Relaxed structures from a DFT study of these cases:
- Cl in place of one Si atom in the top plane of the Co/Si-terminated CoSi(100) surface
- Cl in place of one Si atom 0.6 Å below the Co/Si-terminated CoSi(100) surface
- Cl in place of one Si atom 3.0 Å below the Co/Si-terminated CoSi(100) surface
- Cl in place of one Si atom 4.4 Å below the Co/Si-terminated CoSi(100) surface

They can include metastable forms, forms that only their symmetry keeps from distorting, and reference structures, such as a clean host or a free molecule. Many lattices were held, and may come from another functional. Learned potentials proposed many of the starting structures, and made any amorphous part.

A slab (1 Cl, 40 Co and 39 Si atoms), relaxed in rev-vdW-DF2 with the first 24 atoms held:
80
Lattice="8.833 0 0 0 8.833 0 0 0 23.3" pbc="T T F"
Co 3.776 1.568 5.5
Co 8.193 1.568 5.5
Co 3.776 5.985 5.5
Co 8.193 5.985 5.5
Si 2.903 3.722 5.555
Si 7.319 3.722 5.555
Si 2.903 8.139 5.555
Si 7.319 8.139 5.555
Si 1.514 1.514 6.374
Si 5.93 1.514 6.374
Co 0.64 3.776 6.428
Co 5.056 3.776 6.428
Si 1.514 5.93 6.374
Si 5.93 5.93 6.374
Co 0.64 8.193 6.428
Co 5.056 8.193 6.428
Co 2.848 2.848 7.708
Co 7.265 2.848 7.708
Co 2.848 7.265 7.708
Co 7.265 7.265 7.708
Si 3.722 0.695 7.763
Si 8.139 0.695 7.763
Si 3.722 5.111 7.763
Si 8.139 5.111 7.763
Co 1.574 0.632 8.632
Co 5.996 0.632 8.632
Si 0.687 2.893 8.569
Si 5.106 2.893 8.565
Co 1.573 5.045 8.632
Co 5.995 5.046 8.632
Si 0.686 7.308 8.565
Si 5.105 7.309 8.564
Co 3.782 1.554 9.916
Co 8.195 1.558 9.924
Co 3.777 5.968 9.918
Co 8.192 5.97 9.923
Si 2.902 3.709 9.971
Si 7.325 3.709 9.981
Si 2.901 8.124 9.967
Si 7.321 8.127 9.978
Si 1.512 1.499 10.787
Si 5.937 1.506 10.787
Co 5.059 3.763 10.825
Si 1.507 5.909 10.788
Si 5.927 5.924 10.78
Co 0.638 8.168 10.831
Co 5.059 8.178 10.825
Co 0.642 3.751 10.86
Co 2.835 2.841 12.112
Co 7.266 2.835 12.14
Co 2.83 7.246 12.108
Co 7.257 7.248 12.124
Si 3.719 0.673 12.175
Si 8.165 0.684 12.209
Si 3.712 5.088 12.197
Si 8.142 5.082 12.195
Co 1.569 0.641 12.982
Co 6.022 0.641 13.001
Si 5.114 2.905 12.98
Co 1.56 5.061 13.029
Co 5.973 5.082 13.001
Si 0.695 7.322 13.011
Si 5.088 7.323 12.99
Si 0.748 2.847 13.078
Co 3.772 1.604 14.235
Co 3.693 6.007 14.307
Co 8.139 5.97 14.312
Co 8.108 1.571 14.364
Si 2.866 3.719 14.521
Si 7.277 3.77 14.484
Si 7.267 8.103 14.497
Si 2.868 8.216 14.497
Co 5.08 3.806 15.1
Co 0.619 8.213 15.117
Co 5.074 8.216 15.098
Si 5.855 1.597 15.157
Co 0.638 3.772 15.168
Si 1.46 6.01 15.185
Si 5.859 6.008 15.164
Cl 0.512 1.67 16.228

A slab (1 Cl, 40 Co and 39 Si atoms), relaxed in rev-vdW-DF2 with the first 24 atoms held:
80
Lattice="8.833 0 0 0 8.833 0 0 0 23.3" pbc="T T F"
Co 3.776 1.568 5.5
Co 8.193 1.568 5.5
Co 3.776 5.985 5.5
Co 8.193 5.985 5.5
Si 2.903 3.722 5.555
Si 7.319 3.722 5.555
Si 2.903 8.139 5.555
Si 7.319 8.139 5.555
Si 1.514 1.514 6.374
Si 5.93 1.514 6.374
Co 0.64 3.776 6.428
Co 5.056 3.776 6.428
Si 1.514 5.93 6.374
Si 5.93 5.93 6.374
Co 0.64 8.193 6.428
Co 5.056 8.193 6.428
Co 2.848 2.848 7.708
Co 7.265 2.848 7.708
Co 2.848 7.265 7.708
Co 7.265 7.265 7.708
Si 3.722 0.695 7.763
Si 8.139 0.695 7.763
Si 3.722 5.111 7.763
Si 8.139 5.111 7.763
Co 1.578 0.63 8.631
Co 5.992 0.631 8.635
Si 0.69 2.896 8.566
Si 5.106 2.897 8.566
Co 1.578 5.049 8.63
Co 5.992 5.048 8.634
Si 0.687 7.307 8.564
Si 5.103 7.307 8.566
Co 3.786 1.555 9.914
Co 8.193 1.561 9.915
Co 3.784 5.966 9.93
Co 8.192 5.969 9.919
Si 2.91 3.715 9.973
Si 7.316 3.708 9.982
Si 2.905 8.121 9.972
Si 7.315 8.125 9.969
Si 1.512 1.505 10.778
Si 5.926 1.509 10.793
Co 0.64 3.757 10.836
Co 5.061 3.765 10.843
Si 1.517 5.917 10.786
Si 5.924 5.913 10.8
Co 0.639 8.177 10.814
Co 5.054 8.172 10.837
Co 2.84 2.832 12.092
Co 7.244 2.834 12.137
Co 2.853 7.247 12.12
Co 7.248 7.263 12.114
Si 3.724 0.676 12.185
Si 8.145 0.688 12.175
Si 8.134 5.084 12.182
Si 3.705 5.047 12.271
Co 1.579 0.631 12.991
Co 5.993 0.643 13.006
Si 0.759 2.916 13.031
Si 5.053 2.921 13.041
Co 1.551 5.081 12.988
Co 5.998 5.056 13.03
Si 0.682 7.315 12.962
Si 5.098 7.301 13.006
Co 3.722 1.503 14.3
Co 8.154 1.555 14.291
Co 8.137 5.997 14.283
Co 3.72 6.017 14.352
Si 7.333 3.723 14.545
Si 7.32 8.169 14.514
Si 2.899 8.157 14.559
Si 1.504 1.593 15.114
Si 5.896 1.6 15.138
Co 0.675 3.789 15.088
Si 1.456 6.04 15.061
Si 5.96 6.064 15.142
Co 0.674 8.215 15.081
Co 5.115 8.226 15.109
Co 5.149 3.79 15.151
Cl 3.403 4.489 16.338

A slab (1 Cl, 40 Co and 39 Si atoms), relaxed in rev-vdW-DF2 with the first 24 atoms held:
80
Lattice="8.833 0 0 0 8.833 0 0 0 23.3" pbc="T T F"
Co 3.776 1.568 5.5
Co 8.193 1.568 5.5
Co 3.776 5.985 5.5
Co 8.193 5.985 5.5
Si 2.903 3.722 5.555
Si 7.319 3.722 5.555
Si 2.903 8.139 5.555
Si 7.319 8.139 5.555
Si 1.514 1.514 6.374
Si 5.93 1.514 6.374
Co 0.64 3.776 6.428
Co 5.056 3.776 6.428
Si 1.514 5.93 6.374
Si 5.93 5.93 6.374
Co 0.64 8.193 6.428
Co 5.056 8.193 6.428
Co 2.848 2.848 7.708
Co 7.265 2.848 7.708
Co 2.848 7.265 7.708
Co 7.265 7.265 7.708
Si 3.722 0.695 7.763
Si 8.139 0.695 7.763
Si 3.722 5.111 7.763
Si 8.139 5.111 7.763
Co 1.576 0.632 8.629
Co 5.994 0.632 8.635
Si 0.688 2.895 8.566
Si 5.107 2.896 8.565
Co 1.575 5.05 8.631
Co 5.994 5.047 8.634
Si 0.686 7.308 8.565
Si 5.105 7.307 8.565
Co 3.786 1.556 9.911
Co 8.193 1.559 9.919
Co 3.785 5.967 9.925
Co 8.194 5.968 9.922
Si 2.909 3.714 9.968
Si 7.318 3.709 9.986
Si 2.904 8.125 9.965
Si 7.316 8.123 9.973
Si 1.511 1.503 10.779
Si 5.926 1.512 10.791
Co 0.64 3.76 10.843
Co 5.063 3.764 10.84
Si 1.514 5.917 10.788
Si 5.927 5.912 10.798
Co 0.635 8.177 10.825
Co 5.056 8.177 10.829
Co 2.835 2.833 12.087
Co 7.238 2.838 12.141
Co 7.251 7.249 12.119
Co 2.841 7.26 12.1
Si 3.72 0.682 12.183
Si 8.143 0.685 12.184
Si 3.703 5.056 12.229
Si 8.139 5.082 12.202
Co 1.573 0.634 12.995
Co 5.994 0.644 12.999
Si 0.754 2.91 13.029
Si 5.042 2.929 13.049
Co 1.573 5.072 13.002
Si 0.695 7.304 12.986
Si 5.107 7.318 12.987
Co 5.993 5.037 13.053
Co 3.714 1.513 14.297
Co 8.139 1.563 14.303
Co 3.763 6.032 14.277
Co 8.151 5.991 14.312
Si 2.896 8.148 14.549
Si 7.321 8.156 14.524
Si 7.329 3.74 14.578
Si 1.495 1.592 15.129
Si 5.899 1.578 15.12
Co 0.676 3.776 15.079
Si 1.519 6.003 15.102
Co 0.682 8.208 15.088
Co 5.105 8.227 15.109
Co 5.135 3.838 15.195
Si 5.933 6.055 15.15
Cl 3.962 3.769 16.976

A slab (1 Cl, 40 Co and 39 Si atoms), relaxed in rev-vdW-DF2 with the first 24 atoms held:
80
Lattice="8.833 0 0 0 8.833 0 0 0 23.3" pbc="T T F"
Co 3.776 1.568 5.5
Co 8.193 1.568 5.5
Co 3.776 5.985 5.5
Co 8.193 5.985 5.5
Si 2.903 3.722 5.555
Si 7.319 3.722 5.555
Si 2.903 8.139 5.555
Si 7.319 8.139 5.555
Si 1.514 1.514 6.374
Si 5.93 1.514 6.374
Co 0.64 3.776 6.428
Co 5.056 3.776 6.428
Si 1.514 5.93 6.374
Si 5.93 5.93 6.374
Co 0.64 8.193 6.428
Co 5.056 8.193 6.428
Co 2.848 2.848 7.708
Co 7.265 2.848 7.708
Co 2.848 7.265 7.708
Co 7.265 7.265 7.708
Si 3.722 0.695 7.763
Si 8.139 0.695 7.763
Si 3.722 5.111 7.763
Si 8.139 5.111 7.763
Co 1.573 0.639 8.632
Co 6 0.635 8.62
Si 0.684 2.9 8.568
Si 5.109 2.894 8.568
Co 1.579 5.048 8.64
Co 5.992 5.041 8.637
Si 0.693 7.315 8.572
Si 5.11 7.304 8.567
Co 3.774 1.566 9.861
Co 8.172 1.565 9.92
Co 3.776 5.957 9.921
Co 8.201 5.973 9.924
Si 2.902 3.706 9.996
Si 7.308 3.712 9.986
Si 2.931 8.133 9.969
Si 7.325 8.126 9.975
Si 1.47 1.543 10.769
Si 5.909 1.488 10.799
Co 0.636 3.777 10.842
Si 1.515 5.938 10.793
Si 5.938 5.923 10.788
Co 5.113 8.135 10.789
Co 0.645 8.203 10.843
Co 5.047 3.756 10.868
Co 7.253 2.848 12.141
Co 2.836 7.235 12.124
Co 7.276 7.267 12.138
Si 8.134 0.69 12.203
Co 2.814 2.856 12.184
Si 3.724 5.105 12.225
Si 8.148 5.111 12.204
Cl 3.548 0.69 12.496
Si 0.659 2.944 13.042
Co 6.001 5.094 13.031
Si 0.708 7.335 13.046
Si 5.124 7.299 12.998
Co 1.494 0.71 13.088
Co 6.028 0.664 13.058
Si 5.142 2.963 13.058
Co 1.576 5.087 13.053
Co 8.128 1.599 14.345
Co 8.139 6.002 14.329
Co 3.712 1.642 14.412
Co 3.714 6.036 14.357
Si 7.297 8.161 14.546
Si 2.873 3.81 14.642
Si 7.299 3.768 14.573
Si 2.847 8.128 14.992
Co 5.079 8.239 15.105
Si 5.891 1.632 15.22
Co 0.663 3.797 15.169
Co 5.087 3.834 15.155
Si 1.439 6.001 15.23
Si 5.889 6.039 15.185
Co 0.639 8.217 15.178
Si 1.408 1.595 15.288

A slab (1 Cl, 40 Co and 39 Si atoms), relaxed in rev-vdW-DF2 with the first 24 atoms held:
80
Lattice="8.833 0 0 0 8.833 0 0 0 23.3" pbc="T T F"
Co 3.776 1.568 5.5
Co 8.193 1.568 5.5
Co 3.776 5.985 5.5
Co 8.193 5.985 5.5
Si 2.903 3.722 5.555
Si 7.319 3.722 5.555
Si 2.903 8.139 5.555
Si 7.319 8.139 5.555
Si 1.514 1.514 6.374
Si 5.93 1.514 6.374
Co 0.64 3.776 6.428
Co 5.056 3.776 6.428
Si 1.514 5.93 6.374
Si 5.93 5.93 6.374
Co 0.64 8.193 6.428
Co 5.056 8.193 6.428
Co 2.848 2.848 7.708
Co 7.265 2.848 7.708
Co 2.848 7.265 7.708
Co 7.265 7.265 7.708
Si 3.722 0.695 7.763
Si 8.139 0.695 7.763
Si 3.722 5.111 7.763
Si 8.139 5.111 7.763
Si 5.088 2.932 8.526
Si 5.102 7.285 8.549
Co 1.584 0.625 8.644
Co 5.984 0.606 8.611
Si 0.69 2.9 8.575
Co 1.585 5.046 8.641
Co 6 5.053 8.646
Si 0.694 7.303 8.564
Co 3.751 1.542 9.925
Co 8.256 1.557 9.932
Co 8.223 5.95 9.933
Co 3.784 5.977 9.931
Si 2.912 3.717 10
Si 7.343 3.716 10.02
Si 2.878 8.103 9.99
Si 7.378 8.07 9.952
Cl 5.794 1.361 10.72
Si 1.522 1.511 10.824
Co 5.065 3.816 10.85
Si 1.532 5.925 10.81
Si 5.954 5.926 10.805
Co 5.038 8.146 10.83
Co 0.681 3.773 10.854
Co 0.655 8.183 10.854
Co 7.279 7.274 12.134
Si 8.165 0.718 12.242
Co 2.857 2.838 12.165
Co 7.342 2.931 12.224
Si 3.744 5.1 12.228
Si 8.173 5.114 12.233
Co 2.846 7.263 12.165
Si 3.669 0.648 12.294
Si 5.145 2.934 13.047
Si 0.7 7.336 13.04
Si 5.129 7.327 13.034
Co 1.557 0.672 13.079
Co 5.984 0.675 13.066
Si 0.715 2.93 13.053
Co 1.601 5.092 13.053
Co 6.006 5.109 13.052
Co 3.744 6.007 14.346
Co 3.745 1.596 14.366
Co 8.17 1.588 14.383
Co 8.162 6.016 14.351
Si 2.921 3.762 14.576
Si 7.343 3.768 14.563
Si 2.904 8.173 14.602
Si 7.327 8.19 14.564
Co 5.11 8.235 15.138
Si 1.491 1.619 15.233
Si 5.916 1.617 15.21
Co 0.709 3.825 15.166
Co 5.123 3.827 15.155
Si 1.491 6.035 15.212
Si 5.91 6.043 15.206
Co 0.695 8.228 15.16
